Relaxed point defects in CdAl2S4 (I-4)

Each is one defect in a periodic cell, named by the atoms that it adds and removes. Nearby atoms may have rearranged, and its site needn't be the most stable one. Unless it was free, the lattice is the bulk crystal's, which may come from another functional.

Cl in place of one S atom (Al16Cd8ClS31, charge -1), relaxed in r2SCAN+rVV10:
56
Lattice="-11.1156 0 0 0 -11.1156 0 -5.5578 -5.5578 10.1108" pbc="T T T"
Al -8.397 -2.703 0.037
Cd -11.139 -5.641 0.1
Cd -11.226 -10.577 0.495
Cl -8.56 -9.772 1.343
S -4.073 -9.584 1.306
S -1.718 -7.044 1.332
S -1.48 -1.563 1.326
S -6.842 -6.974 1.367
S -9.637 -4.022 1.396
S -4.014 -4.017 1.389
S -6.971 -1.587 1.399
Al -11.52 -8.684 2.299
Al -5.436 -8.293 2.547
Al -11.161 -2.783 2.506
Al -5.494 -2.798 2.564
S -10.133 -7.163 3.479
S -9.961 -12.383 3.688
S -4.279 -12.419 3.739
S -12.382 -4.299 3.657
S -6.753 -4.268 3.713
S -6.632 -9.746 3.796
S -4.233 -6.833 3.77
S -12.642 -9.908 3.885
Cd -8.406 -8.311 4.91
Al -11.175 -5.739 4.914
Cd -8.379 -2.782 4.993
Al -11.207 -11.108 5.097
Al -5.516 -11.144 5.13
Al -5.543 -5.575 5.102
Cd -13.863 -2.82 5.087
Cd -14.004 -8.358 5.286
S -9.789 -4.506 6.201
S -6.884 -12.395 6.402
S -9.819 -9.865 6.378
S -6.867 -6.876 6.377
S -12.438 -12.373 6.501
S -12.444 -6.801 6.473
S -4.264 -4.309 6.466
S -4.348 -9.937 6.624
Al -8.351 -11.119 7.537
Al -8.341 -5.618 7.528
Al -13.917 -11.158 7.686
Al -13.876 -5.503 7.659
S -12.405 -15.127 8.525
S -7.182 -15.176 8.616
S -9.665 -12.584 8.623
S -9.578 -7.079 8.724
S -7.1 -9.703 8.758
S -12.724 -9.576 8.758
S -15.05 -12.686 8.911
S -15.169 -6.751 9.009
Al -13.488 -13.866 10.045
Al -8.409 -13.881 9.981
Cd -11.031 -10.978 10.035
Al -8.307 -8.343 10.093
Cd -11.135 -5.58 10.082

Cl in place of one S atom (Al16Cd8ClS31, atomic moments summing to 0.5 μB), relaxed in r2SCAN+rVV10:
56
Lattice="-11.1156 0 0 0 -11.1156 0 -5.5578 -5.5578 10.1108" pbc="T T T"
Cd -11.097 -5.569 0.042
Al -8.379 -2.724 0.041
Cd -0.214 -10.891 0.262
S -4.045 -9.589 1.337
S -1.536 -7.115 1.307
Cl -9.105 -9.529 1.411
S -6.9 -7.01 1.376
S -9.621 -4.025 1.41
S -4.052 -4.03 1.386
S -1.531 -1.607 1.42
S -7.01 -1.541 1.398
Al -11.323 -8.595 2.378
Al -5.463 -8.317 2.537
Al -5.528 -2.785 2.549
Al -11.132 -2.808 2.552
S -10.052 -7.082 3.582
S -9.909 -12.401 3.692
S -4.295 -12.414 3.712
S -6.718 -9.788 3.702
S -4.242 -6.847 3.724
S -12.375 -4.308 3.689
S -6.765 -4.275 3.697
S -12.485 -9.919 3.785
Cd -8.357 -8.331 4.985
Al -11.159 -5.686 4.996
Cd -8.343 -2.792 5.022
Al -11.143 -11.139 5.108
Al -5.542 -11.128 5.079
Al -5.531 -5.574 5.072
Cd -13.877 -2.801 5.072
Cd -13.918 -8.358 5.169
S -9.801 -4.435 6.298
S -6.863 -12.374 6.411
S -9.808 -9.875 6.412
S -6.84 -6.851 6.394
S -12.423 -12.377 6.488
S -4.311 -9.893 6.508
S -12.438 -6.808 6.492
S -4.26 -4.315 6.451
Al -8.326 -5.603 7.533
Al -13.91 -11.119 7.618
Al -8.332 -11.121 7.567
Al -13.91 -5.535 7.648
S -7.131 -15.163 8.63
S -12.524 -15.177 8.673
S -9.619 -12.594 8.68
S -9.553 -7.066 8.735
S -15.086 -12.637 8.816
S -7.082 -9.666 8.752
S -12.714 -9.582 8.752
S -15.197 -6.841 8.959
Al -8.37 -13.9 10.026
Al -13.618 -13.802 10.047
Cd -11.066 -11.017 10.044
Al -8.325 -8.368 10.108
Cd -11.089 -5.594 10.109
